Relaxed structures: amorphous Si52H41N7 at 1.725 g/cm³

A learned potential made each cell by melting and quenching, and DFT then relaxed it at 0 K.

A cell of the glass, at a fixed density (H58N10Si73), relaxed in r2SCAN+rVV10:
141
Lattice="12.936 0 0 0 12.936 0 0 0 12.936" pbc="T T T"
H 6.016 9.321 0.059
Si 0.549 2.168 0.417
Si 11.591 0.803 0.639
Si 9.278 1.736 0.63
Si 5.451 5.403 0.605
Si 12.771 6.117 0.573
H 5.227 1.038 0.898
Si 12.109 3.92 0.994
Si 10.536 6.904 0.99
Si 12.726 10.085 1.071
Si 2.334 0.9 1.276
Si 4.331 2.175 1.329
Si 9.084 11.113 1.254
H 7.641 10.755 1.377
Si 10.599 9.273 1.539
H 6.265 4.725 1.678
H 12.746 11.429 1.72
Si 3.72 6.101 2.032
Si 1.454 6.617 2.116
H 7.603 7.797 2.088
H 2.192 12.914 2.443
Si 1.113 8.883 2.562
Si 8.119 2.05 2.733
H 3.653 4.771 2.739
Si 11.657 0.597 2.897
H 2.242 9.754 2.989
Si 11.719 2.958 3.131
Si 9.91 5.984 3.094
Si 5.805 2.571 3.207
Si 9.607 12.452 3.16
N 10.809 9.353 3.4
Si 7.983 7.307 3.459
H 4.468 8.869 3.507
H 12.828 12.849 3.504
N 8.306 0.554 3.667
Si 9.596 3.69 3.745
H 10.675 10.326 3.701
H 1.819 2.551 3.799
H 10.023 8.861 3.848
H 5.478 1.298 3.937
Si 4.185 7.442 3.861
Si 1.017 5.668 4.213
Si 12.365 8.692 4.184
H 9.751 11.522 4.329
Si 0.707 3.364 4.392
Si 11.778 6.484 4.422
H 7.101 10.219 4.429
Si 6.117 6.455 4.606
Si 5.834 4.168 5.02
Si 7.907 9.111 5.017
H 1.741 0.196 5.24
H 3.748 10.621 5.246
Si 8.162 0.502 5.399
H 12.428 9.478 5.439
H 12.829 11.552 5.362
Si 2.561 6.888 5.528
H 1.744 8.176 5.533
H 9.172 9.706 5.537
H 4.476 4.063 5.638
H 4.572 11.982 5.618
H 6.953 1.246 5.822
H 8.072 12.043 5.887
N 4.107 11.173 6.022
N 9.558 1.269 6.075
Si 9.469 3.029 6.062
Si 0.677 12.564 6.102
Si 10.789 6.126 6.435
Si 6.899 7.632 6.449
N 12.47 0.911 6.457
H 4.827 10.607 6.464
H 3.264 2.199 6.565
Si 0.177 2.576 6.553
H 10.715 11.93 6.611
Si 7.466 3.958 6.784
H 0.54 5.931 6.768
Si 10.847 0.449 6.889
Si 8.515 6.07 7.032
Si 11.288 3.974 7.175
H 2.489 11.646 7.17
H 11.364 7.066 7.433
N 1.507 11.831 7.435
Si 2.297 2.551 7.646
H 6.024 8.125 7.551
Si 1.459 6.202 7.933
H 3.164 9.021 7.91
H 5.294 0.091 8.24
H 10.637 0.667 8.335
H 4.239 5.056 8.303
H 10.991 8.924 8.453
N 0.63 9.263 8.621
H 2.376 1.454 8.655
H 5.094 3.082 8.725
Si 2.89 4.567 8.689
Si 2.109 8.298 8.681
Si 0.861 10.984 8.771
H 12.626 1.037 8.883
H 9.627 10.448 8.901
H 12.416 11.533 8.939
Si 6.486 3.55 8.957
H 5.035 10.741 9.028
H 8.687 0.162 9.081
N 8.63 10.525 9.07
H 5.943 6.676 9.162
H 8.212 9.615 9.212
Si 10.929 4.797 9.329
Si 12.141 8.536 9.319
Si 9.001 6.15 9.381
Si 5.556 12.093 9.369
H 9.327 7.603 9.531
Si 12.695 6.276 9.604
Si 7.889 11.958 9.57
H 9.63 2.186 9.923
Si 6.753 5.688 9.932
N 7.033 2.357 10.102
Si 12.437 1.369 10.31
H 8.033 2.339 10.302
Si 10.742 2.923 10.606
H 6.323 9.117 10.615
N 11.859 9.198 10.904
Si 1.857 10.846 10.948
Si 2.526 4.233 11.04
Si 2.48 8.366 11.01
H 8.113 12.219 11.201
Si 1.498 2.039 11.259
H 11.096 8.734 11.397
Si 6.046 2.091 11.521
Si 1.109 6.287 11.515
H 3.871 8.166 11.527
Si 4.955 12.933 11.46
Si 11.521 12.516 11.573
Si 12.65 10.48 11.743
Si 6.872 8.713 11.944
Si 2.662 0.014 11.964
H 8.229 9.335 12.028
Si 9.329 5.931 12.157
Si 7.022 6.386 12.154
Si 4.466 3.642 12.368
H 5.645 11.977 12.384
Si 9.345 12.642 12.365
H 7.011 2.054 12.666
Si 10.092 3.734 12.681

A cell of the glass, at a fixed density (H58N10Si74), relaxed in r2SCAN+rVV10:
142
Lattice="12.9896 0 0 0 12.9896 0 0 0 12.9896" pbc="T T T"
Si 10.504 1.522 0.118
H 11.774 8.392 0.121
N 6.771 11.005 0.171
Si 7.358 7.664 0.274
Si 10.966 9.623 0.387
H 5.847 3.485 0.466
H 3.162 3.136 0.776
H 4.107 5.124 0.773
H 3.247 11.263 0.802
Si 5.079 8.175 0.867
Si 9.411 4.881 1.144
N 4.171 11.586 1.068
H 9.847 6.283 1.356
Si 8.973 8.993 1.479
H 10.481 4.02 1.724
H 4.891 1.3 1.792
N 2.962 2.989 1.762
H 1.678 5.231 1.847
Si 4.682 6.07 1.76
Si 7.337 10.607 1.813
Si 0.886 12.837 1.841
H 0.334 3.216 1.904
Si 7.005 6.081 1.939
Si 12.209 11.031 1.863
Si 7.789 1.117 1.978
N 7.925 4.602 1.952
H 2.615 9.441 2.256
H 0.05 0.939 2.424
Si 1.578 3.856 2.391
H 1.781 7.209 2.371
Si 10.055 1.238 2.534
Si 4.282 2.348 2.649
Si 7.289 3.201 2.794
H 9.212 8.274 2.759
Si 5.529 9.395 2.781
Si 4.507 11.505 2.767
H 11.948 4.923 3.01
H 7.338 7.035 3.042
N 5.584 3.412 3.066
Si 1.848 8.498 3.115
Si 10.661 12.086 3.194
Si 6.713 12.411 3.199
N 4.188 5.803 3.43
H 12.897 6.207 3.376
H 11.716 8.354 3.469
Si 12.754 9.429 3.514
N 12.667 5.255 3.646
Si 2.482 12.391 3.587
H 3.223 5.813 3.737
H 1.803 3.712 3.848
H 6.695 5.473 4.033
Si 5.391 4.773 4.125
H 7.889 3.163 4.158
H 12.141 2.498 4.295
Si 10.645 2.515 4.512
Si 3.415 1.303 4.57
Si 9.448 10.661 4.648
H 1.847 11.499 4.607
Si 5.187 8.555 4.89
H 4.634 0.721 5.234
H 5.952 7.316 5.237
Si 2.875 8.213 5.203
Si 12.242 5.1 5.349
Si 7.488 11.764 5.392
Si 11.481 12.158 5.371
Si 9.942 4.62 5.474
H 2.591 6.814 5.631
Si 12.875 10.319 5.716
H 12.738 6.378 5.96
H 6.385 2.683 6.106
Si 5.632 3.959 6.282
Si 10.526 1.032 6.408
Si 5.844 10.243 6.379
Si 2.313 2.067 6.488
H 2.926 5.085 6.477
H 7.2 6.787 6.622
Si 10.69 9.995 6.584
Si 0.373 3.436 6.705
Si 1.919 9.684 6.79
Si 8.4 0.163 7.069
Si 3.523 3.913 7.193
Si 3.761 11.104 7.369
N 7.115 6.884 7.642
Si 10.077 4.096 7.813
H 0.913 4.284 7.835
Si 3.12 0.338 7.929
Si 10.145 11.789 7.939
Si 11.708 2.408 7.974
H 8.088 6.912 7.973
Si 6.425 8.625 8.058
Si 6.435 5.091 8.162
H 0.318 11.978 8.248
H 0.513 7.277 8.338
H 10.551 5.353 8.495
Si 1.037 8.618 8.711
H 5.183 8.28 8.793
H 3.976 10.684 8.8
Si 7.304 1.315 8.874
H 9.781 8.047 8.864
H 7.497 9.09 8.958
Si 8.128 3.647 9.092
H 12.84 9.445 9.106
Si 1.196 12.745 9.191
Si 4.942 1.034 9.282
Si 4.316 4.71 9.252
Si 0.028 1.681 9.865
H 3.617 5.878 9.851
N 2.143 8.42 10.031
H 2.897 9.096 10.1
Si 10.228 12.129 10.24
H 4.998 12.823 10.161
H 6.584 7.204 10.276
Si 9.727 7.97 10.36
H 10.965 3.434 10.644
Si 4.35 2.822 10.686
Si 8.082 12.967 10.719
H 10.893 7.154 10.803
H 6.695 9.949 10.773
H 0.653 6.594 11.064
Si 7.771 6.877 11.121
Si 1.86 2.524 11.307
Si 8.045 4.562 11.314
Si 11.859 0.304 11.45
Si 1.782 7.481 11.442
Si 9.824 10.109 11.381
Si 0.895 12.038 11.402
Si 7.579 10.802 11.622
H 4.684 11.226 11.555
H 2.936 6.66 11.882
H 0.946 10.625 11.887
H 1.493 3.808 11.981
Si 6.374 3.083 12.124
Si 10.87 3.604 12.118
N 9.4 4.493 12.438
H 5.551 0.258 12.549
Si 8.06 1.33 12.629
H 12.052 4.386 12.58
H 1.375 8.317 12.606
Si 1.908 0.622 12.779
Si 5.27 11.806 12.792
H 3.377 0.526 12.915
H 4.206 8.862 12.86

A cell of the glass, at a fixed density (H58N10Si73), relaxed in r2SCAN+rVV10:
141
Lattice="12.936 0 0 0 12.936 0 0 0 12.936" pbc="T T T"
Si 9.373 12.922 0.107
H 6.627 6.74 0.204
H 10.391 9.887 0.237
Si 1.119 11.897 0.293
Si 5.563 7.738 0.444
H 3.553 3.637 0.623
H 1.845 10.68 0.73
Si 9.187 3.066 0.848
H 2.535 6.125 0.772
H 12.628 9.118 0.764
N 1.616 5.716 0.935
Si 1.682 1.123 0.957
Si 12.369 1.687 0.987
Si 11.4 3.834 0.985
H 5.739 4.584 0.95
H 4.412 7.099 1.143
H 8.188 4.074 1.306
H 1.023 6.468 1.28
H 4.847 12.325 1.288
H 1.732 5.063 1.709
H 9.193 10.676 1.749
Si 5.218 0.762 1.763
Si 9.4 1.111 2.124
H 7.875 6.628 2.135
Si 6.311 9.235 2.111
Si 7.896 10.899 2.426
Si 7.335 0.247 2.751
Si 2.98 0.922 2.89
H 11.635 10.947 2.881
Si 11.575 1.033 3.086
H 8.497 4.9 3.139
Si 11.59 4.627 3.22
Si 7.364 7.44 3.276
H 0.341 7.968 3.28
H 4.982 5.258 3.449
H 12.494 5.807 3.351
Si 4.655 9.935 3.602
Si 3.011 11.687 3.867
H 2.654 7.439 4.042
Si 11.933 11.862 4.032
H 3.373 4.223 4.114
H 10.501 9.549 4.052
N 2.384 4.011 4.164
Si 9.491 5.043 4.237
Si 5.563 6.313 4.336
Si 12.323 2.763 4.441
Si 1.821 2.416 4.536
H 1.863 4.813 4.501
Si 3.899 7.982 4.66
Si 0.2 8.502 4.663
Si 8.217 10.789 4.676
H 4.841 2.856 4.827
Si 7.561 1.223 4.852
Si 0.992 10.758 4.883
Si 8.956 7.265 5.06
Si 10.864 8.726 5.246
H 8.43 9.396 5.185
Si 6.008 10.876 5.306
Si 8.751 3.108 5.36
Si 10.044 11.95 5.482
Si 4.476 12.589 5.547
Si 5.47 1.744 5.595
H 0.919 7.61 5.612
H 12.761 0.314 5.697
Si 11.006 2.478 6.444
Si 6.117 5.681 6.523
Si 9.142 0.853 6.631
Si 1.996 1.602 6.808
Si 7.401 7.596 6.859
Si 3.67 8.761 6.889
H 0.043 5.337 6.968
Si 10.637 10.339 7.045
Si 2.026 10.513 7.048
Si 12.676 0.87 7.099
Si 5.926 9.486 7.13
Si 7.502 3.884 7.201
H 4.855 5.653 7.326
Si 3.15 12.529 7.39
H 11.429 7.053 7.605
Si 5.808 2.26 7.829
H 3.263 7.681 7.833
Si 10.458 4.029 8.133
Si 12.036 5.759 8.054
H 8.2 7.555 8.111
N 8.751 4.473 8.297
Si 11.949 11.883 8.311
Si 3.439 2.551 8.451
Si 6.918 10.888 8.801
Si 9.203 10.311 8.901
Si 6.872 0.433 8.966
Si 0.794 10.562 9.027
H 3.119 3.84 9.128
H 1.422 7.192 9.236
H 6.865 5.859 9.258
H 5.89 7.884 9.384
Si 3.455 0.501 9.574
H 0.43 0.758 9.579
Si 8.252 5.496 9.629
H 9.25 9.001 9.621
H 0.284 9.274 9.563
H 9.252 6.581 9.754
Si 8.944 1.032 9.932
Si 0.428 6.32 9.915
Si 10.681 2.639 9.951
Si 10.345 12.018 10.058
H 2.956 8.201 10.227
N 6.332 10.286 10.351
Si 2.385 11.564 10.446
H 1.098 4.111 10.547
Si 12.56 1.436 10.63
Si 6.286 8.579 10.635
Si 5.402 0.413 10.807
N 1.203 5.078 10.823
H 12.583 7.187 10.839
H 5.172 5.392 10.986
N 3.612 10.578 11.145
H 10.497 3.476 11.176
N 8.086 4.925 11.224
H 3.547 5.002 11.181
H 7.555 8.03 11.157
H 0.589 2.365 11.29
Si 3.456 8.862 11.45
H 11.948 9.383 11.405
Si 5.274 11.151 11.421
H 7.435 4.193 11.478
N 4.471 5.012 11.607
H 1.643 12.167 11.725
H 1.177 5.159 11.846
N 5.053 8.332 11.834
H 8.877 4.926 11.854
Si 8.185 1.72 12.121
Si 11.535 0.042 12.225
Si 5.851 1.817 12.614
H 2.553 8.572 12.593
H 2.46 1.595 12.706
H 8.813 11.573 12.744
Si 11.81 9.94 12.767
H 5.638 10.85 12.827
Si 4.843 3.94 12.887
H 11.838 4.815 12.889
N 12.424 11.575 12.88

A cell of the glass, at a fixed density (H58N10Si74), relaxed in r2SCAN+rVV10:
142
Lattice="12.9896 0 0 0 12.9896 0 0 0 12.9896" pbc="T T T"
Si 5.021 1.844 0.307
H 11.577 4.396 0.418
H 0.893 11.607 0.428
Si 8.803 2.341 0.46
H 2.365 0.305 0.609
H 10.274 2.38 0.667
Si 9.023 5.922 0.66
N 3.394 9.576 0.669
Si 2.734 1.725 0.835
Si 0.901 7.019 0.849
Si 5.694 4.051 0.878
H 3.009 10.496 0.861
Si 8.322 9.426 1.016
Si 5.932 12.714 0.968
Si 10.587 8.664 1.183
Si 8.166 0.302 1.343
N 4.519 7.149 1.393
Si 0.822 4.811 1.465
Si 7.889 4.088 1.558
H 11.825 12.111 1.6
Si 0.274 11.757 1.773
Si 3.717 8.564 2.051
Si 4.781 5.673 2.328
H 11.827 9.348 2.398
H 3.229 11.96 2.385
Si 10.141 6.798 2.497
H 0.931 12.871 2.5
Si 4.682 11.924 2.744
H 10.985 3.815 2.812
Si 11.797 5.07 2.818
Si 1.614 8.028 2.935
Si 2.669 4.758 2.99
H 11.54 1.557 3.089
Si 2.573 2.387 3.146
Si 0.164 9.849 3.076
Si 7.434 9.393 3.199
H 1.146 2.154 3.545
Si 8.679 0.296 3.62
Si 5.082 9.769 3.584
H 10.106 10.658 3.753
Si 7.727 3.853 3.893
Si 8.463 7.452 4.126
Si 6.899 1.677 4.246
Si 6.552 5.89 4.165
Si 8.717 11.046 4.18
Si 10.691 1.297 4.283
Si 4.863 0.534 4.422
N 3.585 1.738 4.455
Si 1.807 6.274 4.581
Si 12.637 5.453 4.945
H 4.688 4.024 5.085
H 2.069 12.581 5.082
Si 9.633 3.221 5.217
Si 12.734 10.663 5.165
H 10.431 4.438 5.5
H 5.88 6.099 5.481
Si 3.783 2.985 5.631
H 12.703 4.179 5.717
H 11.778 6.386 5.727
Si 3.998 10.205 5.697
H 1.418 3.392 5.833
Si 1.897 11.28 5.794
Si 11.761 12.778 5.77
H 6.782 1.924 5.91
N 2.324 3.706 6.156
Si 9.437 8.395 6.187
H 12.876 0.551 6.423
Si 8.644 10.61 6.427
Si 4.942 12.263 6.464
Si 2.491 5.337 6.682
Si 11.658 9.215 6.678
N 9.017 2.625 6.755
N 4.498 2.464 7.133
H 2.32 1.006 7.178
Si 7.398 2.508 7.247
H 12.573 8.157 7.184
H 1.903 11.596 7.26
H 9.199 7.543 7.384
H 1.963 8.614 7.354
Si 10.439 11.736 7.428
H 9.724 2.514 7.478
N 4.064 5.342 7.482
Si 3.436 8.812 7.528
Si 3.73 0.958 7.641
Si 6.795 11.36 7.615
N 6.649 3.97 7.725
H 7.268 6.532 7.817
N 1.29 5.661 7.862
H 0.891 6.59 7.938
N 11.336 10.346 7.978
Si 4.922 3.901 8.05
H 9.064 4.977 8.067
H 7.157 1.381 8.164
H 0.079 3.364 8.277
H 6.196 10.201 8.339
Si 7.649 5.242 8.43
Si 4.184 6.793 8.476
H 10.027 12.626 8.545
H 7.407 12.245 8.646
H 3.561 9.716 8.713
H 12.011 10.408 8.734
Si 0.7 4.501 9.014
H 5.551 6.953 9.021
H 3.712 0.896 9.114
H 5.164 12.13 9.294
H 10.874 3.619 9.438
H 11.445 7.838 9.525
H 3.294 6.699 9.673
H 12.643 5.204 9.792
H 0.744 7.374 10.094
H 1.927 1.972 10.17
Si 4.454 3.632 10.34
H 12.884 9.578 10.401
Si 12.524 8.138 10.503
Si 2.129 3.395 10.586
H 10.216 10.174 10.641
Si 5.305 12.606 10.687
H 10.592 12.554 10.685
H 12.875 1.067 10.75
Si 7.532 5.168 10.771
Si 10.563 3.343 10.871
Si 5.899 1.881 11.083
H 9.575 7.653 11.113
H 4.117 9.975 11.128
Si 8.215 2.927 11.254
H 3.921 12.57 11.259
H 2.076 8.825 11.416
Si 10.517 11.334 11.526
Si 8.321 7.145 11.741
Si 12.27 1.92 11.812
Si 5.436 5.187 11.794
Si 3.42 9.002 12.015
Si 6.564 11.229 12.094
H 11.833 11.123 12.167
Si 10.867 5.209 12.366
Si 6.757 8.799 12.379
Si 11.884 7.414 12.633
Si 4.916 7.326 12.657
H 11.686 0.978 12.804
Si 1.134 3.133 12.751
H 2.073 7.112 12.914
Si 8.721 11.498 12.984

A cell of the glass, at a fixed density (H57N9Si72), relaxed in r2SCAN+rVV10:
138
Lattice="12.8528 0 0 0 12.8528 0 0 0 12.8528" pbc="T T T"
Si 10.071 4.691 0.005
Si 7.304 6.886 0.183
Si 5.422 9.169 0.375
H 6.684 9.938 0.42
Si 1.678 12.356 0.592
Si 12.702 3.069 0.699
H 6.621 12.571 0.819
Si 3.555 2.116 0.875
Si 10.664 6.586 0.951
Si 7.352 0.931 1.288
Si 12.392 11.724 1.288
H 9.712 1.244 1.391
H 11.618 2.282 1.358
Si 2.819 6.214 1.351
N 9.003 0.551 1.592
H 0.339 4.08 1.675
H 11.868 6.575 1.817
Si 8.966 9.894 1.765
Si 8.785 7.589 1.876
Si 0.179 9.564 1.852
Si 3.688 4.109 1.984
N 4.788 9.052 1.961
H 8.85 3.571 2.238
H 1.572 6.249 2.181
Si 3.292 0.272 2.337
H 1.59 9.63 2.327
H 9.263 0.011 2.407
H 10.231 10.35 2.396
H 7.842 10.604 2.435
H 11.86 12.587 2.381
H 6.562 1.384 2.474
H 5.024 9.808 2.6
Si 4.32 7.557 2.698
H 12.239 8.78 2.843
H 0.676 1.971 3.275
H 5.791 11.303 3.386
Si 5.524 4.145 3.47
Si 9.004 4.103 3.621
H 12.559 5.643 3.668
H 7.964 0.006 3.846
Si 8.488 6.37 3.799
Si 1.836 1.278 3.895
Si 6.099 6.352 3.889
H 10.371 3.763 4.106
Si 4.821 12.18 4.105
Si 3.364 3.939 4.297
H 1.908 8.834 4.546
H 9.595 10.43 4.468
Si 3.048 7.879 4.615
Si 7.21 3.102 4.713
H 1.325 0.229 4.826
N 2.761 2.404 4.837
H 3.864 11.315 4.857
Si 7.372 0.783 4.955
Si 0.098 5.382 5.079
N 5.783 0.168 5.318
H 12.69 3.951 5.373
Si 2.368 5.759 5.35
Si 9.142 9.545 5.58
Si 9.562 7.271 5.702
H 3.077 2.089 5.75
H 11.929 1.539 5.967
H 8.23 0.481 6.14
H 12.496 8.203 6.112
Si 5.891 6.294 6.249
Si 4.722 8.319 6.152
Si 6.854 9.405 6.243
Si 11.825 6.902 6.439
H 10.831 4.31 6.613
H 9.495 2.34 6.739
Si 6.206 4.013 6.666
H 4.98 3.169 6.832
H 2.663 5.663 6.808
Si 5.627 0.127 7.091
H 11.128 11.421 7.073
H 1.114 2.036 7.182
Si 7.712 7.403 7.173
H 4.186 0.38 7.341
Si 12.58 1.529 7.304
H 4.144 8.994 7.343
Si 10.275 3.307 7.547
Si 10.236 10.316 7.535
H 12.635 0.141 7.826
Si 6.388 10.895 7.947
H 9.648 0.658 8.182
H 2.098 4.104 8.229
N 11.61 2.536 8.358
H 2.483 12.411 8.406
H 3.082 7.15 8.491
N 9.175 4.126 8.591
Si 7.426 3.731 8.656
Si 6.771 1.383 8.835
Si 11.83 6.697 8.833
H 5.405 10.313 8.905
Si 8.49 10.93 8.956
H 4.848 3.523 9.139
H 3.477 9.432 9.245
Si 9.767 5.652 9.305
Si 11.219 8.996 9.33
Si 8.837 0.315 9.39
Si 8.04 7.2 9.456
Si 2.771 8.168 9.527
H 1.312 8.427 9.493
Si 2.043 4.072 9.72
Si 2.732 0.049 9.79
Si 11.925 2.243 10.066
H 5.396 8.07 10.087
Si 6.904 5.322 10.302
Si 5.018 0.577 10.353
Si 1.397 1.902 10.385
Si 4.274 4.107 10.4
Si 9.065 9.153 10.39
Si 0.472 5.614 10.562
H 10.039 5.398 10.745
N 5.198 5.56 10.658
Si 12.601 10.233 10.929
H 5.583 12.231 11.05
Si 10.427 0.763 11.085
N 3.18 7.536 11.108
Si 4.867 7.173 11.151
H 7.834 2.081 11.296
Si 1.899 11.283 11.306
H 2.844 10.144 11.392
Si 11.882 4.054 11.587
Si 4.88 2.349 11.858
H 8.226 7.428 11.989
Si 1.848 6.952 12.077
H 8.019 11.47 12.081
Si 11.134 11.619 12.127
H 9.876 1.6 12.185
H 4.53 9.841 12.261
Si 7.821 4.735 12.373
Si 9.094 10.473 12.358
Si 7.08 2.557 12.494
N 5.703 7.549 12.643
H 11.704 7.712 12.599
Si 0.174 8.579 12.574
Si 1.511 1.715 12.72
